Relaxed structures from a DFT study of RuO4 adsorbed on bare cubic TaN(100), distorted

They can include metastable forms and reference structures, such as a clean host or a free molecule. Learned potentials proposed many of the starting structures, and made any amorphous part.

A slab (N48O4RuTa48), relaxed in r2SCAN+rVV10 with the first 32 atoms held:
101
Lattice="12.4087 0 0 0 12.4087 0 0 0 22" pbc="T T F"
N 0 0 5
N 3.102 0 5
N 6.204 0 5
N 9.306 0 5
Ta 1.551 1.551 5
Ta 4.653 1.551 5
Ta 7.755 1.551 5
Ta 10.858 1.551 5
N 0 3.102 5
N 3.102 3.102 5
N 6.204 3.102 5
N 9.306 3.102 5
Ta 1.551 4.653 5
Ta 4.653 4.653 5
Ta 7.755 4.653 5
Ta 10.858 4.653 5
N 0 6.204 5
N 3.102 6.204 5
N 6.204 6.204 5
N 9.306 6.204 5
Ta 1.551 7.755 5
Ta 4.653 7.755 5
Ta 7.755 7.755 5
Ta 10.858 7.755 5
N 0 9.306 5
N 3.102 9.306 5
N 6.204 9.306 5
N 9.306 9.306 5
Ta 1.551 10.858 5
Ta 4.653 10.858 5
Ta 7.755 10.858 5
Ta 10.858 10.858 5
Ta 6.021 3.102 7.044
N 10.819 1.368 7.118
N 7.741 1.683 7.132
N 1.538 1.752 7.108
Ta 3.28 3.103 7.131
Ta 9.391 3.102 7.141
N 1.537 4.453 7.107
N 7.74 4.521 7.131
N 10.819 4.836 7.117
Ta 9.099 6.208 7.146
N 4.628 7.565 7.114
N 10.846 7.562 7.13
N 1.62 7.901 7.114
N 7.794 7.95 7.094
N 1.618 10.713 7.113
N 7.793 10.664 7.093
N 4.63 11.049 7.113
N 10.849 11.052 7.129
Ta 9.1 12.404 7.146
Ta 0.145 0 7.223
Ta 6.352 0.001 7.156
Ta 2.969 0.05 7.153
N 4.652 1.411 7.156
Ta 12.243 3.102 7.243
N 4.653 4.793 7.156
Ta 0.145 6.205 7.222
Ta 2.969 6.154 7.154
Ta 6.351 6.204 7.156
Ta 3.287 9.307 7.17
Ta 6.105 9.307 7.233
Ta 9.511 9.308 7.155
Ta 12.342 9.307 7.181
N 6.224 3.102 9.076
Ta 1.472 1.477 9.2
Ta 10.946 1.6 9.201
Ta 10.946 4.603 9.201
Ta 1.472 4.728 9.199
Ta 1.412 7.822 9.232
Ta 7.658 7.823 9.191
Ta 10.958 7.844 9.23
Ta 4.715 7.851 9.217
Ta 1.412 10.791 9.233
Ta 4.714 10.762 9.216
Ta 7.659 10.79 9.191
Ta 10.957 10.768 9.229
N 9.254 0.024 9.333
N 3.166 3.103 9.318
N 9.253 6.18 9.333
N 3.111 0.018 9.377
N 6.193 0.056 9.401
N 9.295 3.102 9.404
N 6.192 6.149 9.402
N 3.111 6.186 9.377
N 3.092 9.306 9.453
N 9.31 9.306 9.457
N 0.081 3.102 9.631
N 12.35 6.213 9.624
N 12.35 12.4 9.624
Ta 7.686 1.633 9.849
Ta 7.686 4.572 9.849
N 6.204 9.307 9.821
Ta 4.744 1.634 9.852
Ta 4.745 4.57 9.852
N 12.398 9.307 9.923
O 7.678 1.63 11.65
O 7.677 4.574 11.65
O 4.714 1.635 11.653
Ru 6.194 3.102 11.654
O 4.714 4.569 11.654

A slab (N48O4RuTa48), relaxed in r2SCAN+rVV10 with the first 32 atoms held:
101
Lattice="12.4087 0 0 0 12.4087 0 0 0 22" pbc="T T F"
N 0 0 5
N 3.102 0 5
N 6.204 0 5
N 9.306 0 5
Ta 1.551 1.551 5
Ta 4.653 1.551 5
Ta 7.755 1.551 5
Ta 10.858 1.551 5
N 0 3.102 5
N 3.102 3.102 5
N 6.204 3.102 5
N 9.306 3.102 5
Ta 1.551 4.653 5
Ta 4.653 4.653 5
Ta 7.755 4.653 5
Ta 10.858 4.653 5
N 0 6.204 5
N 3.102 6.204 5
N 6.204 6.204 5
N 9.306 6.204 5
Ta 1.551 7.755 5
Ta 4.653 7.755 5
Ta 7.755 7.755 5
Ta 10.858 7.755 5
N 0 9.306 5
N 3.102 9.306 5
N 6.204 9.306 5
N 9.306 9.306 5
Ta 1.551 10.858 5
Ta 4.653 10.858 5
Ta 7.755 10.858 5
Ta 10.858 10.858 5
N 4.644 10.997 7.043
Ta 9.124 0.016 7.147
N 10.868 1.414 7.106
N 1.597 1.725 7.073
N 7.705 1.741 7.076
N 1.653 4.5 7.102
N 7.735 4.484 7.101
N 4.632 4.857 7.066
N 10.867 7.563 7.111
N 1.483 7.926 7.061
N 7.765 7.929 7.068
Ta 3.242 9.263 7.092
Ta 6.036 9.273 7.087
N 10.838 11.064 7.12
Ta 2.925 12.4 7.1
Ta 6.379 12.404 7.096
N 4.666 1.371 7.218
Ta 3.318 3.084 7.164
Ta 6.006 3.107 7.171
Ta 12.32 3.145 7.186
N 10.816 4.807 7.182
Ta 0.123 6.149 7.229
Ta 6.337 6.231 7.178
Ta 9.163 6.179 7.229
Ta 2.974 6.279 7.162
Ta 9.443 9.322 7.196
Ta 12.25 9.338 7.207
N 1.55 10.702 7.209
N 7.758 10.709 7.202
Ta 0.173 12.406 7.151
Ta 9.423 3.112 7.263
N 4.663 7.609 7.251
N 3.021 0.017 9.248
N 6.28 0.009 9.248
Ta 1.383 1.633 9.17
Ta 7.906 1.596 9.165
Ta 10.89 1.637 9.239
Ta 4.67 4.541 9.173
Ta 1.422 4.58 9.229
Ta 7.838 4.635 9.224
Ta 1.437 7.6 9.166
Ta 7.874 7.617 9.177
Ta 10.844 7.736 9.212
N 6.255 9.219 9.249
Ta 10.868 10.784 9.209
Ta 10.877 4.564 9.322
N 3.048 9.213 9.252
Ta 4.652 10.802 9.266
N 3.133 3.02 9.427
N 6.183 3.01 9.445
N 3.109 6.191 9.424
N 0.014 12.344 9.444
N 9.296 12.354 9.437
N 6.184 6.208 9.46
N 0.049 9.319 9.517
N 9.259 9.332 9.521
N 9.367 6.142 9.646
N 12.348 6.155 9.636
N 9.319 3.103 9.746
Ta 4.654 1.302 9.794
Ta 4.66 7.914 9.824
Ta 1.735 10.798 9.826
Ta 7.574 10.794 9.827
N 12.384 3.103 9.902
O 4.652 0.647 11.454
O 4.657 8.579 11.476
O 2.415 10.808 11.475
Ru 4.652 10.827 11.537
O 6.893 10.803 11.474

A slab (N48O4RuTa48, net moment 0.9 μB), relaxed in r2SCAN+rVV10 with the first 32 atoms held:
101
Lattice="12.4087 0 0 0 12.4087 0 0 0 22" pbc="T T F"
N 0 0 5
N 3.102 0 5
N 6.204 0 5
N 9.306 0 5
Ta 1.551 1.551 5
Ta 4.653 1.551 5
Ta 7.755 1.551 5
Ta 10.858 1.551 5
N 0 3.102 5
N 3.102 3.102 5
N 6.204 3.102 5
N 9.306 3.102 5
Ta 1.551 4.653 5
Ta 4.653 4.653 5
Ta 7.755 4.653 5
Ta 10.858 4.653 5
N 0 6.204 5
N 3.102 6.204 5
N 6.204 6.204 5
N 9.306 6.204 5
Ta 1.551 7.755 5
Ta 4.653 7.755 5
Ta 7.755 7.755 5
Ta 10.858 7.755 5
N 0 9.306 5
N 3.102 9.306 5
N 6.204 9.306 5
N 9.306 9.306 5
Ta 1.551 10.858 5
Ta 4.653 10.858 5
Ta 7.755 10.858 5
Ta 10.858 10.858 5
Ta 6.019 3.099 7.041
N 10.809 1.365 7.111
N 1.549 1.742 7.138
N 7.743 1.683 7.122
Ta 3.287 3.093 7.125
Ta 9.398 3.105 7.14
N 1.549 4.448 7.106
N 7.74 4.517 7.134
N 4.647 4.794 7.145
N 10.825 4.83 7.148
Ta 2.962 6.164 7.15
Ta 9.105 6.205 7.147
N 4.63 7.56 7.104
N 10.856 7.555 7.125
N 1.606 7.906 7.13
N 7.788 7.944 7.113
N 1.614 10.705 7.112
N 7.787 10.651 7.088
N 4.633 11.04 7.137
Ta 9.095 12.394 7.145
Ta 2.968 0.038 7.155
N 4.655 1.402 7.155
Ta 12.251 3.097 7.246
Ta 0.145 6.199 7.227
Ta 6.354 6.2 7.152
Ta 3.284 9.303 7.171
Ta 6.099 9.303 7.243
Ta 9.508 9.295 7.153
Ta 12.332 9.308 7.186
N 10.839 11.046 7.15
Ta 0.138 12.407 7.222
Ta 6.349 12.403 7.157
N 6.223 3.103 9.074
Ta 1.467 1.487 9.213
Ta 10.952 1.609 9.196
Ta 10.949 4.614 9.215
Ta 1.468 4.739 9.195
Ta 1.421 7.819 9.237
Ta 7.669 7.826 9.195
Ta 4.711 7.859 9.207
Ta 10.956 7.855 9.224
Ta 1.419 10.813 9.227
Ta 4.71 10.771 9.224
Ta 7.668 10.808 9.181
Ta 10.956 10.786 9.237
N 9.243 0.037 9.34
N 3.17 3.103 9.321
N 9.247 6.174 9.345
N 3.119 0.033 9.39
N 6.193 0.06 9.412
N 9.295 3.107 9.407
N 3.12 6.179 9.378
N 6.195 6.152 9.399
N 3.093 9.313 9.46
N 9.309 9.314 9.467
N 0.086 3.108 9.637
N 12.347 6.223 9.632
N 12.345 12.406 9.637
Ta 4.742 1.634 9.844
Ta 7.686 1.637 9.836
Ta 4.746 4.574 9.834
Ta 7.69 4.579 9.835
N 6.21 9.312 9.796
N 12.407 9.315 9.896
O 7.668 1.649 11.646
Ru 6.199 3.109 11.638
O 4.734 4.563 11.646
O 7.665 4.568 11.645
O 4.734 1.656 11.655

A slab (N48O4RuTa48, net moment 0.5 μB), relaxed in rev-vdW-DF2 with the first 32 atoms held:
101
Lattice="12.4534 0 0 0 12.4534 0 0 0 22.0792" pbc="T T F"
N 0 0 5.018
N 3.113 0 5.018
N 6.226 0 5.018
N 9.339 0 5.018
Ta 1.557 1.557 5.018
Ta 4.67 1.557 5.018
Ta 7.783 1.557 5.018
Ta 10.897 1.557 5.018
N 0 3.113 5.018
N 3.113 3.113 5.018
N 6.226 3.113 5.018
N 9.339 3.113 5.018
Ta 1.557 4.67 5.018
Ta 4.67 4.67 5.018
Ta 7.783 4.67 5.018
Ta 10.897 4.67 5.018
N 0 6.226 5.018
N 3.113 6.226 5.018
N 6.226 6.226 5.018
N 9.339 6.226 5.018
Ta 1.557 7.783 5.018
Ta 4.67 7.783 5.018
Ta 7.783 7.783 5.018
Ta 10.897 7.783 5.018
N 0 9.339 5.018
N 3.113 9.339 5.018
N 6.226 9.339 5.018
N 9.339 9.339 5.018
Ta 1.557 10.897 5.018
Ta 4.67 10.897 5.018
Ta 7.783 10.897 5.018
Ta 10.897 10.897 5.018
N 10.864 1.381 7.149
N 1.556 1.741 7.146
Ta 6.07 3.113 7.078
N 1.555 4.486 7.147
N 10.865 4.846 7.15
N 4.656 7.612 7.142
N 7.785 7.964 7.132
N 7.784 10.716 7.132
N 4.657 11.068 7.143
Ta 0.132 0 7.241
Ta 2.988 0.025 7.181
Ta 6.364 0.015 7.183
N 4.669 1.42 7.18
N 7.782 1.685 7.165
Ta 3.29 3.114 7.157
Ta 9.43 3.114 7.18
N 7.782 4.542 7.165
N 4.669 4.807 7.18
Ta 0.132 6.227 7.241
Ta 2.988 6.202 7.182
Ta 6.363 6.213 7.184
Ta 9.155 6.237 7.173
N 10.891 7.606 7.159
N 1.591 7.933 7.156
Ta 3.262 9.34 7.211
Ta 9.501 9.34 7.199
Ta 12.356 9.34 7.226
N 1.59 10.747 7.156
N 10.89 11.074 7.159
Ta 9.154 12.443 7.173
Ta 12.304 3.113 7.256
Ta 6.105 9.339 7.269
N 6.25 3.114 9.118
Ta 1.48 1.494 9.245
Ta 10.982 1.587 9.248
Ta 10.982 4.639 9.248
Ta 1.48 4.733 9.246
Ta 7.728 7.839 9.234
Ta 7.729 10.843 9.234
Ta 1.454 7.808 9.272
Ta 4.706 7.868 9.258
Ta 10.971 7.852 9.272
Ta 4.706 10.813 9.258
Ta 10.971 10.828 9.272
Ta 1.455 10.872 9.272
N 3.133 0.029 9.429
N 6.223 0.049 9.434
N 9.289 0.029 9.392
N 3.175 3.114 9.364
N 9.33 3.114 9.438
N 3.133 6.198 9.429
N 6.223 6.179 9.434
N 9.288 6.199 9.391
N 3.098 9.34 9.519
N 0.062 3.113 9.649
N 9.349 9.34 9.55
N 12.406 6.239 9.659
N 12.406 12.441 9.659
N 0.006 9.34 9.82
N 6.23 9.341 9.757
Ta 4.757 1.634 9.875
Ta 7.72 1.633 9.875
Ta 4.757 4.594 9.875
Ta 7.72 4.595 9.876
O 7.695 1.646 11.695
O 4.75 1.651 11.696
Ru 6.222 3.114 11.683
O 4.749 4.576 11.696
O 7.695 4.582 11.696

A slab (N48O4RuTa48, net moment 0.3 μB), relaxed in vdW-DF2 with the first 32 atoms held:
101
Lattice="12.7711 0 0 0 12.7711 0 0 0 22.6424" pbc="T T F"
N 0 0 5.146
N 3.193 0 5.146
N 6.385 0 5.146
N 9.578 0 5.146
Ta 1.596 1.596 5.146
Ta 4.789 1.596 5.146
Ta 7.981 1.596 5.146
Ta 11.175 1.596 5.146
N 0 3.193 5.146
N 3.193 3.193 5.146
N 6.385 3.193 5.146
N 9.578 3.193 5.146
Ta 1.596 4.789 5.146
Ta 4.789 4.789 5.146
Ta 7.981 4.789 5.146
Ta 11.175 4.789 5.146
N 0 6.385 5.146
N 3.193 6.385 5.146
N 6.385 6.385 5.146
N 9.578 6.385 5.146
Ta 1.596 7.981 5.146
Ta 4.789 7.981 5.146
Ta 7.981 7.981 5.146
Ta 11.175 7.981 5.146
N 0 9.578 5.146
N 3.193 9.578 5.146
N 6.385 9.578 5.146
N 9.578 9.578 5.146
Ta 1.596 11.175 5.146
Ta 4.789 11.175 5.146
Ta 7.981 11.175 5.146
Ta 11.175 11.175 5.146
N 4.79 1.452 7.323
N 7.956 1.727 7.303
N 1.59 1.804 7.346
Ta 6.202 3.193 7.265
Ta 9.655 3.194 7.347
N 1.589 4.581 7.344
N 7.956 4.66 7.304
N 4.79 4.935 7.325
N 1.696 8.131 7.336
N 8.072 8.178 7.32
Ta 9.84 9.577 7.321
N 1.696 11.025 7.336
N 8.071 10.977 7.319
Ta 9.357 0.012 7.39
Ta 3.049 0.056 7.376
N 11.134 1.421 7.356
Ta 3.392 3.194 7.359
N 11.136 4.965 7.356
Ta 3.049 6.329 7.376
Ta 0.146 6.391 7.449
Ta 6.527 6.398 7.372
Ta 9.359 6.373 7.39
N 4.747 7.779 7.363
N 11.151 7.772 7.401
Ta 3.421 9.578 7.361
Ta 12.734 9.579 7.426
N 4.747 11.378 7.364
N 11.149 11.385 7.403
Ta 0.144 12.766 7.448
Ta 6.526 12.759 7.373
Ta 12.618 3.192 7.483
Ta 6.33 9.578 7.455
N 6.4 3.193 9.363
Ta 1.493 1.503 9.508
Ta 11.268 1.683 9.509
Ta 11.269 4.702 9.51
Ta 1.496 4.883 9.507
Ta 1.464 8.063 9.537
Ta 4.913 8.108 9.531
Ta 7.854 8.066 9.497
Ta 1.464 11.094 9.537
Ta 4.914 11.05 9.531
Ta 7.856 11.096 9.495
N 3.195 0.055 9.624
N 9.476 0.067 9.574
N 3.307 3.193 9.57
N 3.196 6.332 9.624
N 9.477 6.319 9.572
Ta 11.348 8.105 9.557
N 9.611 9.579 9.641
Ta 11.348 11.052 9.558
N 6.368 0.082 9.672
N 9.54 3.193 9.668
N 6.369 6.306 9.671
N 3.216 9.579 9.677
N 0.109 3.193 9.94
N 12.702 6.389 9.899
N 12.701 12.767 9.9
Ta 4.88 1.686 10.206
Ta 7.909 1.679 10.201
Ta 4.881 4.702 10.206
Ta 7.91 4.708 10.2
N 6.413 9.579 10.219
N 0.035 9.578 10.291
O 4.831 1.673 12.037
O 7.91 1.669 12.03
O 4.831 4.716 12.037
O 7.91 4.718 12.03
Ru 6.365 3.194 12.087
